Relaxed crystal structures

Ba3TmRu2O9 (P63/mmc), relaxed in r2SCAN:
{"group": "P6_3/mmc", "cell": {"a": 5.886, "c": 14.348}, "sites": [["Ba", "2b", 0, 0, 0.25], ["Ba", "4f", "1/3", "2/3", 0.096], ["Tm", "2a", 0, 0, 0], ["Ru", "4f", "1/3", "2/3", 0.6609], ["O", "6h", 0.5111, 0.0222, 0.25], ["O", "12k", 0.1746, 0.3492, 0.5872]]}

Ba3Ru2TaO9 (P63/mmc), relaxed in r2SCAN:
{"group": "P6_3/mmc", "cell": {"a": 5.753, "c": 14.173}, "sites": [["Ba", "2b", 0, 0, 0.25], ["Ba", "4f", "1/3", "2/3", 0.0945], ["Ta", "2a", 0, 0, 0], ["Ru", "4f", "1/3", "2/3", 0.6636], ["O", "6h", 0.5084, 0.0168, 0.25], ["O", "12k", 0.1639, 0.3278, 0.5802]]}
